Relaxed point defects in Sr3Nb6F20 (P-3c1)

Each is one defect in a periodic cell, named by the atoms that it adds and removes. Nearby atoms may have rearranged, and its site needn't be the most stable one. Unless it was free, the lattice is the bulk crystal's, which may come from another functional.

One Nb vacancy (F120Nb35Sr18, net moment 1 μB), relaxed in r2SCAN:
173
Lattice="-12.1694 -7.026 0 24.3387 0 0 12.1694 7.026 16.2395" pbc="T T T"
F -1.977 -4.951 0.037
F 6.024 -4.866 0.044
F 14.202 -4.927 0.036
F -2.029 -2.107 -0.001
F 10.983 -0.751 0.017
F 0.795 -2.817 0.058
F 17.068 -2.769 0.057
F 2.838 -0.714 0.069
F 19.043 -0.634 0.08
Nb -3.646 -5.512 1.138
Nb 12.535 -5.481 1.145
Nb 4.358 -5.448 1.14
Nb 9.278 -1.133 1.13
Nb 6.614 -0.462 1.094
Nb 14.657 -0.43 1.12
Nb 22.799 -0.437 1.13
Nb 1.124 -1.095 1.173
Nb 17.332 -1.046 1.176
F -5.324 -5.85 2.406
F 2.69 -5.789 2.409
F 10.846 -5.785 2.389
F 7.702 -1.744 2.391
F 1.667 0.515 2.449
F 9.808 0.465 2.439
F -0.44 -1.685 2.463
F 15.765 -1.668 2.454
F 17.818 0.563 2.472
F 4.579 -4.006 2.632
F 12.777 -4.013 2.606
F 10.372 -2.074 2.627
F 5.232 -1.014 2.565
F 21.4 -1.009 2.578
F 13.258 -0.941 2.569
F -3.451 -4.066 2.651
F 2.25 -1.994 2.709
F 18.476 -1.957 2.679
F 8.098 -4.726 3.342
F 16.248 -4.667 3.266
F -0.021 -4.595 3.412
Sr -5.867 -3.953 4.044
Sr 3.586 -0.065 4.028
Sr 19.738 -0.028 4.019
Sr 6.335 -3.116 4.053
Sr 14.431 -3.121 4.098
Sr -1.832 -3.036 4.12
Sr 11.67 0.02 4.088
Sr 10.395 -3.952 4.164
Sr 2.242 -3.92 4.164
F 4.087 -2.362 4.834
F 12.174 -2.301 4.767
F 20.247 -2.345 4.83
F 24.215 1.244 5.137
F 21.705 0.682 5.183
F 26.734 1.762 5.293
F 8.568 -2.909 5.39
F 16.788 -3.032 5.536
F 5.212 1.019 5.485
F 13.338 0.975 5.533
F 10.401 2.019 5.528
F 18.543 1.969 5.526
F 6.756 -1.162 5.696
F 14.942 -1.219 5.728
F 9.763 -0.516 5.695
F 17.889 -0.54 5.716
F 7.708 1.727 5.693
F 15.828 1.676 5.714
F 0.721 -2.999 5.813
F -1.229 -1.306 5.951
F 1.856 -0.602 5.979
Nb 22.976 0.654 6.762
Nb 25.507 1.24 6.816
F 22.543 2.533 6.827
Nb 16.594 -1.567 7.025
Nb 8.421 -1.539 6.972
Nb 14.702 0.426 7.024
Nb 6.566 0.485 6.986
Nb 9.244 1.083 6.991
Nb 17.372 1.067 7.01
F 13.071 -3.933 7.078
Nb 0.423 -1.484 7.235
F 7.217 -2.782 8.109
F 10.036 -2.142 8.124
F 18.253 -2.121 8.147
F 5.212 -0.601 8.126
F 10.926 0.651 8.123
F 19.063 0.669 8.134
F 14.212 2.106 8.147
F 6.096 2.151 8.128
F 8.958 2.798 8.12
F 17.042 2.787 8.129
F 15.437 -2.83 8.19
F 13.387 -0.696 8.174
F 21.727 0.179 8.337
F -0.889 -2.496 8.43
F 2.479 1.231 8.426
F 1.992 -1.895 8.467
F 24.111 1.256 8.648
Nb 6.91 -1.063 9.239
Nb 9.586 -0.473 9.241
Nb 7.74 1.554 9.249
Nb 15.086 -1.11 9.284
Nb 17.75 -0.457 9.276
Nb 15.857 1.528 9.271
Nb -1.11 -0.677 9.484
Nb 1.414 -0.16 9.525
F 8.448 -1.729 10.528
F 6.415 0.546 10.542
F 9.396 1.178 10.544
F 16.637 -1.716 10.584
F 14.549 0.498 10.572
F 17.511 1.194 10.567
F 5.762 -1.962 10.748
F -2.234 -1.876 10.692
F 0.353 -1.558 10.726
F 10.952 -1.087 10.721
F 7.586 3.024 10.739
F 13.948 -2.038 10.785
F 19.127 -0.981 10.766
F 2.823 -0.936 10.77
F 22.736 0.696 10.838
F 15.646 2.988 10.76
F 25.537 1.263 10.876
F 12.163 2.296 11.406
F 20.217 2.347 11.409
F 4.148 2.332 11.45
Sr 12.644 -0.068 12.136
Sr 9.929 3.137 12.111
Sr 21.972 3.878 12.147
Sr 4.568 -0.005 12.207
Sr 20.781 0.046 12.221
Sr 17.967 3.109 12.18
Sr 13.926 3.932 12.172
Sr 30.247 3.965 12.203
Sr 26.279 3.046 12.273
F 24.272 4.45 12.731
F 8.179 4.701 12.919
F 16.203 4.696 12.933
F 19.738 4.058 13.544
F 5.901 2.019 13.607
F 13.937 1.966 13.562
F 22.043 2.008 13.623
F 11.6 4.028 13.613
F 11.091 0.921 13.653
F 2.948 0.984 13.69
F 19.118 1.04 13.677
F 27.942 4.02 13.661
F 14.539 -0.557 13.815
F 6.491 -0.501 13.785
F 22.675 -0.521 13.83
F 8.613 1.722 13.824
F 16.627 1.729 13.83
F 21.644 5.789 13.819
F 24.788 1.705 13.854
F 13.492 5.793 13.871
F 29.74 5.843 13.877
Nb 9.697 0.424 15.123
Nb 7.037 1.093 15.092
Nb 15.06 1.087 15.089
Nb 23.216 1.086 15.109
Nb 11.805 5.474 15.133
Nb 19.957 5.481 15.084
Nb 28.05 5.498 15.136
Nb 1.541 0.427 15.153
Nb 17.741 0.486 15.153
F 5.322 0.69 16.188
F 13.352 0.68 16.188
F 21.503 0.695 16.21
F 7.361 2.796 16.232
F 15.365 2.818 16.196
F 23.55 2.808 16.217
F 21.116 4.196 16.221
F 18.278 4.927 16.169
F 26.373 4.922 16.217
